Relaxed surfaces of O3FLi7 (P-3m1)

Miller indices refer to the conventional cell with roughly a = 3.2 Å, c = 20.6 Å. A slab's termination, or an adsorbate's site, needn't be the most stable one. Unless it was free, the lattice is the bulk crystal's, which may come from another functional.

A (0001) slab (2 F, 14 Li and 6 O atoms), relaxed in r2SCAN:
22
Lattice="3.2335 0 0 -1.6167 2.8003 0 0 0 32.164" pbc="T T F"
F 1.617 0.933 7.031
Li 0 1.867 7.205
Li 1.617 0.933 8.876
O 0 1.867 9.472
Li 0 0 10.138
Li 0 1.867 11.46
O 0 0 12.121
Li 1.617 0.933 12.78
Li 0 0 14.102
O 1.617 0.933 14.762
Li 0 1.867 15.422
Li 1.617 0.933 16.742
O 0 1.867 17.402
Li 0 0 18.062
Li 0 1.867 19.384
O 0 0 20.044
Li 1.617 0.933 20.704
Li 0 0 22.026
O 1.617 0.933 22.692
Li 0 1.867 23.288
Li 1.617 0.933 24.959
F 0 1.867 25.133
